Relaxed structures: P21/c MoO2(10-1) on P2/c NiWO4(120)

2 cells of MoO2(10-1) on 1 of NiWO4(120), with [010] along [001]; the film is strained by +0.5% and −3.8% in the plane and +1.7% along its normal. The learned potential PET-MAD placed the film on the substrate, for up to three pairs of terminations. DFT then relaxed up to 6 Å on each side of the interface, with the rest of the substrate held and the rest of the film rigid, and the same atoms of each slab alone.

The interface (20 Mo, 16 Ni, 104 O and 16 W atoms), relaxed in r2SCAN+rVV10:
156
Lattice="4.89 0 0 -0.0401 10.7144 0 0 0 46.08" pbc="T T F"
O 0.711 5.124 6.601
O 4.346 8.455 6.718
Ni 0.626 6.974 7.166
O 1.527 2.332 7.56
W 1.45 4.073 7.849
O 2.759 10.478 7.866
O 3.063 4.756 8.013
O 2.135 7.769 8.153
W 3.605 9.003 8.244
Ni 1.275 0.723 8.806
O 4.682 7.123 9.071
O 0.288 9.588 9.124
O 4.431 1.648 9.291
O 0.574 4.386 9.383
Ni 3.745 5.429 9.76
W 1.246 7.885 10.101
O 2.782 8.948 10.228
O 2.957 3.675 10.531
O 2.008 6.321 10.493
O 2.145 1.015 10.651
W 3.71 2.065 10.826
Ni 1.262 4.473 11.342
O 0.451 8.313 11.637
O 4.605 0.383 11.716
O 0.374 2.723 11.744
O 4.434 5.591 11.712
Ni 3.644 9.368 12.1
W 1.253 1.059 12.611
O 2.817 2.132 12.802
O 1.978 10.174 12.945
O 2.912 7.599 12.951
O 2.114 4.926 13.094
W 3.678 6 13.285
Ni 1.222 8.422 13.698
O 4.559 4.284 14.132
O 4.423 9.459 14.101
O 0.487 1.475 14.191
O 0.351 6.651 14.16
Ni 3.688 2.512 14.594
W 1.232 4.935 15.007
O 2.796 6.008 15.198
O 2.932 0.761 15.347
O 1.998 3.336 15.341
O 2.094 8.802 15.49
W 3.657 9.876 15.681
Ni 1.242 1.584 16.094
O 4.444 2.621 16.497
O 4.538 8.16 16.529
O 0.467 5.351 16.587
O 0.332 10.527 16.556
Ni 3.667 6.388 16.99
W 1.212 8.811 17.403
O 2.776 9.884 17.594
O 2.912 4.637 17.743
O 1.978 7.212 17.737
O 2.113 1.964 17.886
W 3.678 3.037 18.077
Ni 1.222 5.46 18.49
O 4.559 1.322 18.924
O 4.423 6.497 18.893
O 0.351 3.688 18.952
O 0.447 9.227 18.983
Ni 3.647 10.264 19.386
W 1.232 1.973 19.799
O 2.796 3.046 19.99
O 1.998 0.373 20.133
O 2.892 8.513 20.139
O 2.094 5.84 20.282
W 3.648 6.898 20.467
Ni 1.184 9.326 20.882
O 4.533 5.21 21.33
O 0.319 7.574 21.339
O 0.459 2.391 21.379
O 4.388 10.358 21.361
Ni 3.674 3.466 21.827
W 1.192 5.88 22.251
O 2.759 6.95 22.408
O 2.891 1.697 22.503
O 1.995 4.284 22.583
O 1.952 9.778 22.722
W 3.579 0.087 22.875
Ni 1.195 2.523 23.278
O 0.408 6.348 23.743
O 4.509 3.583 23.83
O 4.435 9.082 23.828
O 0.152 0.804 23.928
Ni 3.593 7.249 24.197
W 1.105 9.716 24.672
O 2.674 0.113 24.76
O 2.221 2.824 24.93
O 1.951 8.217 24.92
O 3.311 5.603 25.226
W 3.586 3.862 25.377
Ni 3.824 1.065 25.972
O 0.343 10.281 26.318
O 4.76 2.83 26.522
O 1.303 6.578 27.027
O 2.5 4.068 27.171
O 2.369 1.231 27.286
O 2.59 9.176 27.361
Mo 1.291 2.763 28.067
Mo 1.373 8.02 28.249
Mo 1.355 10.483 28.174
Mo 1.354 5.16 28.387
O 0.225 1.255 29.009
O 0.148 3.907 29.246
O 0.19 6.564 29.24
O 0.142 9.211 29.194
O 2.581 2.593 29.551
O 2.548 7.869 29.648
O 2.673 5.203 29.712
O 2.64 10.543 29.696
Mo 3.776 1.333 30.554
Mo 3.705 3.726 30.717
Mo 3.773 6.693 30.672
Mo 3.7 9.122 30.718
O 4.763 10.598 31.609
O 4.875 2.493 31.745
O 4.763 5.232 31.666
O 4.858 7.888 31.785
O 2.444 1.196 32.009
O 2.423 6.541 32.043
O 2.329 3.817 32.137
O 2.32 9.174 32.143
Mo 1.27 5.303 33.051
Mo 1.25 10.66 33.051
Mo 1.344 2.364 33.18
Mo 1.324 7.721 33.18
O 0.298 3.85 34.145
O 0.278 9.208 34.145
O 0.234 1.125 34.259
O 0.214 6.483 34.259
O 2.641 5.167 34.479
O 2.621 10.524 34.479
O 2.745 2.447 34.606
O 2.725 7.804 34.606
Mo 3.797 3.929 35.499
Mo 3.777 9.286 35.499
Mo 3.757 0.997 35.597
Mo 3.737 6.354 35.597
O 4.808 2.483 36.644
O 4.788 7.84 36.644
O 4.851 5.117 36.738
O 4.831 10.474 36.738
O 2.444 1.097 37.148
O 2.501 3.789 37.071
O 2.423 6.454 37.148
O 2.481 9.146 37.071
Mo 1.267 2.507 37.932
Mo 1.247 7.864 37.932
Mo 1.298 5.044 38.013
Mo 1.277 10.401 38.013
O 0.94 1.125 39.215
O 0.92 6.482 39.215
O 1.167 3.743 39.388
O 1.147 9.1 39.388

The strained slab of P21/c MoO2(10-1) alone (20 Mo and 40 O atoms), relaxed in r2SCAN+rVV10:
60
Lattice="4.89 0 0 -0.0401 10.7144 0 0 0 25.6" pbc="T T F"
O 1.582 1.216 6.633
O 1.556 3.959 6.626
O 1.562 6.573 6.633
O 1.536 9.316 6.626
Mo 1.263 2.589 7.929
Mo 1.243 7.946 7.929
Mo 1.294 5.261 8.019
Mo 1.274 10.618 8.019
O 0.025 1.249 8.678
O 0.023 3.913 8.722
O 0.005 6.606 8.678
O 0.003 9.271 8.722
O 2.551 2.591 9.234
O 2.531 7.949 9.234
O 2.652 5.251 9.313
O 2.632 10.608 9.313
Mo 3.731 1.381 10.334
Mo 3.711 6.738 10.334
Mo 3.699 3.784 10.398
Mo 3.679 9.141 10.398
O 4.769 5.274 11.281
O 4.749 10.631 11.281
O -0.008 2.565 11.414
O -0.028 7.922 11.414
O 2.43 1.233 11.708
O 2.41 6.59 11.708
O 2.327 3.859 11.799
O 2.307 9.216 11.799
Mo 1.251 5.347 12.733
Mo 1.23 10.704 12.733
Mo 1.325 2.408 12.862
Mo 1.304 7.765 12.862
O 0.279 3.895 13.827
O 0.259 9.252 13.827
O 0.215 1.17 13.942
O 0.195 6.527 13.942
O 2.622 5.211 14.162
O 2.602 10.568 14.162
O 2.726 2.491 14.289
O 2.706 7.848 14.289
Mo 3.778 3.973 15.182
Mo 3.758 9.331 15.182
Mo 3.738 1.041 15.279
Mo 3.717 6.398 15.279
O 4.788 2.527 16.326
O 4.768 7.884 16.326
O 4.832 5.161 16.42
O 4.811 10.518 16.42
O 2.424 1.141 16.831
O 2.482 3.833 16.754
O 2.404 6.498 16.831
O 2.462 9.191 16.754
Mo 1.248 2.551 17.614
Mo 1.228 7.908 17.614
Mo 1.278 5.088 17.696
Mo 1.258 10.445 17.696
O 0.921 1.169 18.897
O 0.9 6.526 18.897
O 1.148 3.787 19.07
O 1.128 9.144 19.07
